Relaxed point defects in ScInSe2 (R3m)

Each is one defect in a periodic cell, named by the atoms that it adds and removes. Nearby atoms may have rearranged, and its site needn't be the most stable one. Unless it was free, the lattice is the bulk crystal's, which may come from another functional.

Sc in place of one Se atom (In12Sc13Se23, charge +5), loosely relaxed in r2SCAN+rVV10:
48
Lattice="-7.7388 2.234 -7.7309 -1.9347 -7.819 -7.7309 -9.6735 1.117 7.7309" pbc="T T T"
In -9.894 -5.392 -11.478
Se -13.163 -3.228 -9.594
Se -3.906 -6.674 -9.284
Se -9.654 -3.298 -9.277
Se -7.84 0.056 -9.199
Sc -7.722 -4.476 -7.915
Sc -11.593 -4.472 -7.786
Sc -13.533 -1.157 -7.781
Sc -9.798 -1.159 -7.67
Sc -5.966 -1.072 -7.679
Sc -8.09 2.112 -7.53
Se -15.7 -2.669 -6.865
Se -9.604 -5.667 -6.384
Sc -15.558 -5.187 -6.327
Se -5.801 -5.57 -6.207
Se -7.827 -2.374 -6.177
Se -11.742 -2.328 -6.098
Se -9.94 1.075 -6.094
Se -13.094 -5.714 -5.866
Se -6.358 0.904 -5.839
In -7.747 -4.573 -4.519
In -3.607 -4.232 -3.968
In -11.236 -4.495 -3.933
In -11.704 2.242 -3.948
In -5.872 -1.363 -3.813
In -9.676 -1.121 -3.786
In -13.397 -0.804 -3.756
In -17.47 -0.987 -3.669
In -15.448 -4.417 -3.367
Sc -7.893 -5.641 -1.707
Se -5.869 1.081 -1.74
Se -7.88 -2.552 -1.633
Se -15.457 -2.14 -1.649
Se -9.76 1.144 -1.624
Se -3.923 -2.232 -1.496
Se -11.666 -2.113 -1.531
Se -13.658 1.709 -1.067
Sc -7.798 -0.067 -0.216
Sc -4.001 0.001 -0.056
Sc -13.564 -3.251 -0.018
Sc -11.586 0.113 0.033
Sc -9.843 -3.111 0.112
Se -11.63 -4.483 1.423
Se -5.967 -1.151 1.429
Se -13.599 -0.934 1.475
Se -9.636 -1.024 1.561
In -7.683 0.128 3.522
In -11.653 -0.065 4.077

Sc in place of one Se atom (In12Sc13Se23, charge -1, atomic moments summing to 1.2 μB), loosely relaxed in r2SCAN+rVV10:
48
Lattice="-7.7388 2.234 -7.7309 -1.9347 -7.819 -7.7309 -9.6735 1.117 7.7309" pbc="T T T"
In -9.795 -5.658 -11.655
In -12.937 -5.041 -11.68
Se -4.079 -6.831 -9.378
Se -7.969 -0.13 -9.357
Se -10.027 -3.57 -9.253
Se -13.807 -3.529 -9.008
Sc -7.786 -4.54 -8.291
Sc -4.075 -4.616 -7.854
Sc -6.016 -1.23 -7.893
Sc -9.938 -1.256 -7.823
Sc -11.856 -4.584 -7.585
Sc -13.706 -1.225 -7.57
Sc -15.706 -4.571 -7.466
Se -6.153 -5.666 -6.428
Se -7.949 -2.505 -6.407
Se -4.143 -2.365 -6.284
Se -9.928 0.978 -6.292
Se -2.239 -5.762 -6.24
Se -6.111 0.898 -6.201
Se -11.73 -2.378 -6.129
Se -15.627 -2.326 -5.967
Sc -8.7 -4.981 -5.512
In -6.053 -1.244 -4.144
In -3.52 -4.142 -3.927
In -9.176 -0.75 -3.866
In -15.613 -4.663 -3.785
In -13.372 -0.984 -3.812
In -17.802 -0.946 -3.837
In -6.615 -4.171 -3.524
In -10.255 -3.554 -3.438
Se -15.49 -2.252 -1.838
Se -6.115 0.879 -1.653
Se -4.156 -2.402 -1.536
Se -13.681 1.092 -1.464
Se -7.961 -2.439 -1.372
Se -11.727 -2.35 -1.444
Se -9.86 0.999 -1.363
Se -9.815 -5.688 -1.34
Sc -4.098 -0.155 -0.147
Sc -0.275 -0.155 -0.076
Sc -7.929 -0.199 0.047
Sc -11.769 -0.094 0.142
Sc -9.851 -3.502 0.234
Se -5.963 -1.151 1.556
Se -9.835 -1.182 1.671
Se -11.773 2.087 1.712
In -9.705 1.075 3.646
In -6.431 0.688 4.229

Sc in place of one Se atom (In12Sc13Se23, charge +2, atomic moments summing to 0.6 μB), loosely relaxed in r2SCAN+rVV10:
48
Lattice="-7.7388 2.234 -7.7309 -1.9347 -7.819 -7.7309 -9.6735 1.117 7.7309" pbc="T T T"
Sc -9.649 -5.563 -15.202
In -9.664 -5.557 -11.542
Se -9.616 -3.279 -9.398
Se -13.598 -3.306 -9.338
Se -3.792 -6.665 -9.09
Se -7.682 0.06 -9.102
Sc -7.577 -4.376 -8.074
Sc -11.616 -4.35 -7.944
Sc -15.438 -4.404 -7.681
Sc -9.664 -1.123 -7.701
Sc -3.833 -4.422 -7.609
Sc -5.747 -1.107 -7.628
Se -13.436 -5.564 -6.315
Se -5.957 -5.529 -6.191
Se -7.748 -2.391 -6.203
Se -11.573 -2.277 -6.249
Se -15.39 -2.197 -6.125
Se -9.707 1.083 -6.114
In -8.735 -5.041 -5.361
In -13.362 -1.008 -4.049
In -9.588 -1.143 -3.865
In -11.573 2.339 -3.862
In -15.267 -4.476 -3.8
In -3.974 -4.39 -3.827
In -5.825 -1.232 -3.844
In -17.301 -0.907 -3.785
In -11.376 -4.343 -3.299
Se -5.718 1.127 -1.668
Se -7.731 -2.314 -1.598
Se -3.78 -2.176 -1.591
Se -15.314 -2.14 -1.625
Se -9.613 1.142 -1.61
Se -11.576 -2.283 -1.534
Se -13.555 1.174 -1.542
Se -9.689 -5.593 -1.373
Sc -7.632 -0.071 -0.213
Sc -11.574 0.014 -0.087
Sc -5.774 -3.335 -0.045
Sc -3.869 0.013 0.033
Sc -9.594 -3.352 0.056
Se -9.601 -1.04 1.419
Se -5.813 -1.076 1.483
Se -13.425 -1.051 1.56
Se -11.552 -4.367 1.676
Se -15.361 2.217 1.666
Sc -9.272 1.342 2.4
In -11.445 0.131 4.375
In -7.535 0.115 4.446

Sc in place of one Se atom (In12Sc13Se23, charge +4, atomic moments summing to 0.5 μB), loosely relaxed in r2SCAN+rVV10:
48
Lattice="-7.7388 2.234 -7.7309 -1.9347 -7.819 -7.7309 -9.6735 1.117 7.7309" pbc="T T T"
In -9.899 -5.396 -11.482
Se -13.164 -3.237 -9.591
Se -3.906 -6.67 -9.29
Se -9.634 -3.297 -9.295
Se -7.834 0.071 -9.207
Sc -7.735 -4.485 -7.894
Sc -11.575 -4.469 -7.796
Sc -9.781 -1.16 -7.685
Sc -5.963 -1.064 -7.686
Sc -8.084 2.124 -7.538
Se -15.688 -2.609 -6.825
Se -9.609 -5.676 -6.364
Sc -15.554 -5.138 -6.362
Se -5.803 -5.577 -6.206
Se -7.819 -2.365 -6.181
Se -11.711 -2.326 -6.141
Se -9.931 1.074 -6.107
Se -13.098 -5.698 -5.885
Se -6.349 0.92 -5.848
In -7.762 -4.623 -4.502
In -11.216 -4.523 -3.893
In -3.626 -4.237 -3.945
In -11.757 2.202 -3.899
In -5.888 -1.355 -3.817
In -9.694 -1.138 -3.804
In -13.485 -0.946 -3.803
In -17.419 -0.944 -3.701
In -15.444 -4.407 -3.377
Sc -7.921 -5.564 -1.685
Se -5.864 1.083 -1.74
Se -7.873 -2.516 -1.635
Se -15.472 -2.145 -1.62
Se -9.752 1.138 -1.624
Se -3.9 -2.219 -1.519
Se -11.682 -2.107 -1.544
Se -13.675 1.75 -1.082
Sc -7.793 -0.072 -0.194
Sc -5.772 -3.382 -0.066
Sc -4.003 -0.002 -0.055
Sc -13.567 -3.253 -0.013
Sc -11.602 0.12 0.017
Sc -9.851 -3.098 0.101
Se -11.628 -4.48 1.422
Se -5.948 -1.16 1.415
Se -9.657 -1.012 1.531
Se -13.601 -0.935 1.466
In -7.637 -0.001 3.736
In -11.639 -0.053 4.023

Sc in place of one In atom (In11Sc13Se24, charge +2), relaxed in r2SCAN+rVV10:
48
Lattice="-7.7388 2.234 -7.7309 -1.9347 -7.819 -7.7309 -9.6735 1.117 7.7309" pbc="T T T"
Sc -9.685 -5.586 -15.197
Sc -9.577 -5.537 -11.237
Se -9.646 -3.418 -9.557
Se -13.637 -3.372 -9.258
Se -3.797 -6.704 -9.116
Se -7.704 0.065 -9.109
Sc -11.616 -4.476 -7.861
Sc -7.745 -4.473 -7.801
Sc -13.546 -1.125 -7.731
Sc -9.667 -1.086 -7.722
Sc -15.491 -4.461 -7.61
Sc -3.893 -4.484 -7.611
Sc -5.828 -1.123 -7.598
Se -13.447 -5.615 -6.251
Se -9.684 -5.606 -6.35
Se -11.577 -2.304 -6.282
Se -5.888 -5.612 -6.2
Se -7.801 -2.303 -6.203
Se -15.425 -2.216 -6.097
Se -9.71 1.095 -5.99
Se -1.938 -5.673 -5.77
Se -5.883 1.153 -5.766
In -15.189 -4.407 -3.878
In -4.085 -4.346 -3.868
In -9.767 -1.309 -3.934
In -5.818 -1.346 -3.864
In -17.235 -0.898 -3.889
In -11.853 2.281 -3.931
In -11.549 -4.494 -3.849
In -7.859 -4.517 -3.665
In -13.489 -1.086 -3.621
Se -9.553 1.185 -1.894
Se -5.842 1.175 -1.821
Se -7.796 -2.31 -1.526
Se -15.424 -2.195 -1.471
Se -3.833 -2.212 -1.53
Se -11.621 -2.308 -1.428
Se -13.608 1.135 -1.423
Se -9.734 -5.623 -1.343
Sc -7.753 -0.016 -0.121
Sc -11.644 -0.029 -0.005
Sc -3.841 -0.013 0.009
Sc -9.67 -3.369 0.117
Se -5.838 -1.078 1.447
Se -9.644 -1.041 1.484
Se -13.486 -1.094 1.613
In -7.731 0.073 3.93
In -11.493 0.069 4.058

Sc in place of one In atom (In11Sc13Se24, charge +1, atomic moments summing to 0.6 μB), loosely relaxed in r2SCAN+rVV10:
48
Lattice="-7.7388 2.234 -7.7309 -1.9347 -7.819 -7.7309 -9.6735 1.117 7.7309" pbc="T T T"
Sc -9.684 -5.6 -15.259
Sc -9.808 -5.418 -11.519
Se -9.666 -3.416 -9.525
Se -13.645 -3.358 -9.221
Se -5.759 -3.319 -9.198
Se -3.823 -6.711 -9.112
Se -7.716 0.05 -9.134
Sc -11.636 -4.5 -7.865
Sc -7.759 -4.49 -7.819
Sc -13.551 -1.122 -7.694
Sc -9.644 -1.126 -7.735
Sc -15.519 -4.471 -7.598
Sc -3.901 -4.472 -7.612
Sc -5.833 -1.116 -7.593
Se -9.696 -5.608 -6.321
Se -11.569 -2.313 -6.269
Se -13.463 -5.608 -6.216
Se -5.894 -5.596 -6.204
Se -7.795 -2.326 -6.191
Se -15.428 -2.227 -6.088
Se -3.834 -2.22 -6.122
Se -9.67 1.105 -5.988
Se -1.934 -5.664 -5.816
Se -5.884 1.15 -5.814
In -11.543 -4.472 -4.025
In -9.751 -1.281 -3.922
In -17.196 -0.868 -3.858
In -11.582 2.356 -3.888
In -4.069 -4.473 -3.824
In -15.258 -4.421 -3.795
In -5.761 -1.331 -3.826
In -7.87 -4.54 -3.629
In -13.434 -1.04 -3.537
Se -9.655 1.101 -1.759
Se -5.883 1.167 -1.807
Se -7.786 -2.313 -1.517
Se -3.843 -2.218 -1.487
Se -9.726 -5.617 -1.35
Se -11.617 -2.31 -1.406
Se -13.611 1.13 -1.41
Sc -7.748 -0.014 -0.127
Sc -11.629 -0.017 0.006
Sc -3.906 0.025 -0.015
Sc -9.66 -3.387 0.114
Se -9.631 -1.061 1.517
Se -5.826 -1.083 1.487
In -7.591 0.106 3.709
In -11.506 0.068 4.076

In in place of one Se atom (In13Sc12Se23, charge +1), relaxed in r2SCAN+rVV10:
48
Lattice="-7.7388 2.234 -7.7309 -1.9347 -7.819 -7.7309 -9.6735 1.117 7.7309" pbc="T T T"
Sc -9.634 -5.558 -15.39
In -9.653 -5.552 -11.554
Se -13.613 -3.34 -9.425
Se -9.588 -3.361 -9.274
Sc -11.668 -4.4 -7.979
Sc -9.626 -1.108 -7.763
Sc -15.477 -4.433 -7.695
Sc -7.638 -4.414 -7.733
Sc -3.816 -4.442 -7.649
Sc -5.755 -1.08 -7.641
Se -11.576 -2.269 -6.377
Se -13.372 -5.546 -6.226
Se -15.39 -2.187 -6.199
Se -9.657 1.119 -6.174
Se -5.808 -5.585 -6.147
Se -7.732 -2.257 -6.144
In -10.365 -5.979 -5.45
In -3.811 -4.408 -3.875
In -13.759 -1.246 -3.884
In -9.785 -1.105 -3.914
In -5.733 -1.075 -3.877
In -11.672 2.154 -3.937
In -15.443 -4.449 -3.775
In -12.095 -4.004 -3.773
In -17.371 -1.09 -3.806
In -8.022 -4.648 -3.663
Se -7.758 -2.295 -1.705
Se -9.685 1.112 -1.655
Se -3.798 -2.197 -1.591
Se -13.459 -5.542 -1.516
Se -15.442 -2.205 -1.494
Se -17.334 1.164 -1.505
Se -5.767 1.191 -1.546
Se -9.668 -5.579 -1.436
Se -11.567 -2.213 -1.433
Se -13.505 1.154 -1.419
Sc -7.711 -0.085 -0.245
Sc -5.759 -3.321 -0.11
Sc -9.635 -3.354 0.02
Sc -11.561 0.021 0.025
Sc -3.831 0.033 -0.036
Se -5.813 -1.069 1.348
Se -9.552 -1.013 1.502
Se -11.544 -4.431 1.611
Se -13.477 -1.092 1.614
Se -15.42 2.262 1.619
In -7.566 -0.622 3.985
In -11.484 0.073 4.054

In in place of one Se atom (In13Sc12Se23, charge +3), relaxed in r2SCAN+rVV10:
48
Lattice="-7.7388 2.234 -7.7309 -1.9347 -7.819 -7.7309 -9.6735 1.117 7.7309" pbc="T T T"
In -9.719 -5.593 -11.507
Se -9.731 -3.339 -9.35
Se -3.846 -6.728 -9.205
Se -13.694 -3.382 -9.227
Se -7.764 0.035 -9.208
Sc -7.737 -4.471 -7.94
Sc -11.644 -4.473 -7.795
Sc -9.761 -1.149 -7.751
Sc -13.606 -1.155 -7.667
Sc -7.917 2.133 -7.554
Sc -15.371 -4.589 -7.436
Se -9.652 -5.586 -6.301
Se -5.858 -5.603 -6.211
Se -11.628 -2.307 -6.153
Se -7.772 -2.284 -6.226
Se -13.414 -5.622 -6.066
Se -1.952 -5.63 -6.139
Se -15.494 -2.258 -6.095
Se -3.881 -2.247 -6.144
Se -9.776 1.044 -6.127
Se -5.849 1.108 -6.145
In -7.703 -4.447 -4.614
In -11.537 -4.488 -4.047
In -3.93 -4.445 -3.859
In -5.841 -1.168 -3.884
In -13.5 -1.094 -3.842
In -15.441 -4.475 -3.681
In -9.704 -1.133 -3.734
In -17.399 -1.044 -3.673
In -11.626 2.224 -3.739
In -8.838 -5.092 -2.074
Se -15.443 -2.214 -1.58
Se -5.828 1.05 -1.616
Se -7.84 -2.353 -1.486
Se -3.957 -2.279 -1.522
Se -9.709 1.094 -1.549
Se -11.553 -2.27 -1.425
Se -13.535 1.174 -1.431
Sc -7.765 -0.038 -0.06
Sc -13.523 -3.34 0.021
Sc -3.937 -0.057 -0.017
Sc -15.457 0.014 0.011
Sc -11.632 -0.019 0.043
Sc -9.712 -3.196 0.316
Se -5.858 -1.117 1.577
Se -9.64 -0.984 1.677
In -7.686 0.066 3.679
In -11.67 -0.014 4.105

In in place of one Se atom (In13Sc12Se23, charge -1), relaxed in r2SCAN+rVV10:
48
Lattice="-7.7388 2.234 -7.7309 -1.9347 -7.819 -7.7309 -9.6735 1.117 7.7309" pbc="T T T"
In -9.115 -5.255 -11.512
Se -13.615 -3.361 -9.429
Se -3.851 -6.705 -9.206
Se -7.732 0.008 -9.195
Se -9.618 -3.371 -9.139
Se -5.825 -3.361 -9.142
Sc -11.675 -4.437 -7.892
Sc -15.5 -4.473 -7.721
Sc -3.864 -4.476 -7.656
Sc -9.65 -1.099 -7.699
Sc -5.804 -1.109 -7.652
Sc -7.74 2.228 -7.662
Sc -7.706 -4.444 -7.59
Se -13.48 -5.605 -6.272
Se -11.638 -2.247 -6.335
Se -15.391 -2.196 -6.232
Se -5.8 -5.607 -6.06
Se -7.742 -2.227 -6.059
Se -3.833 -2.227 -6.121
Se -9.663 1.12 -6.139
In -10.208 -5.864 -5.394
In -12.19 -4.108 -3.96
In -3.716 -4.463 -3.867
In -13.445 -1.063 -3.93
In -9.797 -1.005 -3.888
In -11.596 2.09 -3.868
In -15.33 -4.181 -3.796
In -17.051 -1.157 -3.817
In -5.714 -0.948 -3.842
In -8.096 -4.656 -3.61
Se -7.781 -2.287 -1.701
Se -3.817 -2.204 -1.565
Se -9.667 1.122 -1.623
Se -11.623 -2.274 -1.472
Se -13.58 1.127 -1.466
Se -9.703 -5.609 -1.439
Se -5.791 1.173 -1.407
Sc -7.757 -0.076 -0.153
Sc -5.79 -3.342 -0.138
Sc -9.686 -3.377 0.002
Sc -11.61 -0.009 -0.041
Sc -3.841 0.013 0.036
Se -5.839 -1.132 1.392
Se -9.659 -1.098 1.452
Se -11.588 -4.448 1.564
Se -15.44 2.233 1.569
In -7.738 -0.649 3.75
In -11.494 0.063 4.051

In in place of one Se atom (In13Sc12Se23, charge -3), relaxed in r2SCAN+rVV10:
48
Lattice="-7.7388 2.234 -7.7309 -1.9347 -7.819 -7.7309 -9.6735 1.117 7.7309" pbc="T T T"
In -9.339 -5.35 -11.605
Se -3.957 -6.753 -9.215
Se -13.485 -3.396 -9.197
Se -9.666 -3.375 -9.165
Se -5.834 -3.376 -9.185
Se -7.817 -0.072 -9.211
Sc -15.528 -4.477 -7.81
Sc -11.571 -4.515 -7.653
Sc -3.899 -4.504 -7.701
Sc -9.708 -1.151 -7.675
Sc -13.533 -1.112 -7.716
Sc -5.842 -1.133 -7.698
Sc -7.803 -4.506 -7.613
Se -13.598 -5.615 -6.197
Se -11.615 -2.251 -6.15
Se -15.488 -2.244 -6.24
Se -9.634 1.12 -6.158
Se -9.695 -5.614 -6.111
Se -5.799 -5.643 -6.133
Se -3.882 -2.253 -6.145
Se -7.763 -2.226 -6.12
In -13.622 -1.117 -3.918
In -9.698 -1.004 -3.863
In -4.055 -4.394 -3.838
In -15.245 -4.316 -3.835
In -5.848 -1.213 -3.797
In -17.172 -1.01 -3.844
In -11.521 2.184 -3.837
In -11.961 -4.249 -3.591
In -7.417 -4.289 -3.549
In -9.702 -5.589 -2.259
Se -11.659 -2.209 -1.501
Se -7.741 -2.171 -1.48
Se -3.87 -2.245 -1.515
Se -13.548 1.067 -1.503
Se -9.677 1.114 -1.509
Se -5.817 1.119 -1.436
Sc -11.575 -6.693 -0.103
Sc -9.712 -3.391 -0.089
Sc -11.611 -0.008 0.02
Sc -3.904 -0.026 0.047
Sc -7.76 0.04 0.077
Se -11.6 -4.492 1.474
Se -9.721 -1.168 1.535
Se -15.485 2.239 1.483
Se -5.811 -1.127 1.579
In -11.566 0.032 3.796
In -7.752 -0.38 4.147

In in place of one Se atom (In13Sc12Se23, charge +2, atomic moments summing to 0.6 μB), relaxed in r2SCAN+rVV10:
48
Lattice="-7.7388 2.234 -7.7309 -1.9347 -7.819 -7.7309 -9.6735 1.117 7.7309" pbc="T T T"
Sc -9.667 -5.574 -15.363
In -9.617 -5.532 -11.525
Se -13.641 -3.328 -9.445
Se -9.596 -3.363 -9.244
Sc -11.717 -4.369 -7.997
Sc -7.589 -4.39 -7.786
Sc -15.469 -4.45 -7.712
Sc -3.831 -4.442 -7.659
Sc -9.67 -1.125 -7.72
Sc -5.762 -1.094 -7.653
Se -11.617 -2.297 -6.32
Se -13.395 -5.557 -6.225
Se -15.419 -2.207 -6.206
Se -9.668 1.11 -6.153
Se -5.816 -5.581 -6.142
Se -7.726 -2.268 -6.139
In -10.479 -6.065 -5.588
In -13.542 -1.099 -3.995
In -7.941 -4.591 -3.861
In -3.784 -4.409 -3.875
In -9.774 -1.092 -3.905
In -5.723 -1.064 -3.884
In -11.647 2.157 -3.928
In -15.427 -4.419 -3.84
In -17.342 -1.064 -3.848
In -11.759 -4.297 -3.471
Se -7.764 -2.331 -1.723
Se -3.813 -2.209 -1.567
Se -9.678 1.121 -1.644
Se -13.49 -5.558 -1.51
Se -9.696 -5.596 -1.478
Se -15.417 -2.193 -1.532
Se -11.595 -2.221 -1.48
Se -17.372 1.148 -1.493
Se -13.521 1.126 -1.474
Se -5.775 1.178 -1.522
Sc -7.707 -0.146 -0.271
Sc -5.775 -3.335 -0.098
Sc -9.644 -3.339 0.007
Sc -11.564 0.016 0.013
Sc -3.861 0.005 0
Se -5.853 -1.094 1.398
Se -9.569 -1.028 1.504
Se -11.545 -4.429 1.589
Se -13.476 -1.092 1.592
Se -15.417 2.257 1.596
In -11.573 0.031 4.025
In -7.673 -0.174 4.315

In in place of one Se atom (In13Sc12Se23, charge -2, atomic moments summing to 0.5 μB), loosely relaxed in r2SCAN+rVV10:
48
Lattice="-7.7388 2.234 -7.7309 -1.9347 -7.819 -7.7309 -9.6735 1.117 7.7309" pbc="T T T"
In -9.406 -5.319 -11.569
Se -3.934 -6.75 -9.237
Se -13.521 -3.403 -9.2
Se -9.671 -3.366 -9.165
Se -5.84 -3.375 -9.195
Se -7.826 -0.066 -9.203
Sc -15.506 -4.498 -7.748
Sc -11.58 -4.51 -7.676
Sc -3.896 -4.506 -7.713
Sc -9.716 -1.156 -7.659
Sc -13.556 -1.124 -7.714
Sc -5.847 -1.136 -7.695
Sc -7.801 -4.502 -7.621
Se -13.586 -5.616 -6.186
Se -15.498 -2.253 -6.22
Se -3.879 -2.26 -6.163
Se -9.706 -5.616 -6.118
Se -5.805 -5.637 -6.139
Se -11.639 -2.27 -6.128
Se -7.762 -2.232 -6.114
Se -9.639 1.12 -6.147
In -13.574 -1.006 -3.884
In -4.047 -4.396 -3.827
In -15.34 -4.347 -3.798
In -5.794 -1.229 -3.787
In -17.167 -1.01 -3.83
In -9.708 -1.019 -3.833
In -11.517 2.202 -3.828
In -11.814 -4.352 -3.724
In -7.378 -4.239 -3.638
In -9.614 -5.591 -2.243
Se -11.654 -2.253 -1.539
Se -3.878 -2.254 -1.494
Se -7.745 -2.164 -1.481
Se -13.566 1.078 -1.508
Se -9.682 1.112 -1.523
Se -5.809 1.127 -1.46
Sc -9.699 -3.361 -0.045
Sc -11.624 -0.022 -0.007
Sc -3.899 -0.022 0.045
Sc -7.758 0.042 0.061
Se -11.601 -4.486 1.474
Se -9.721 -1.152 1.529
Se -15.492 2.241 1.506
Se -5.822 -1.128 1.58
In -11.601 0.009 3.83
In -7.78 -0.333 4.085
Sc -9.67 1.105 7.677
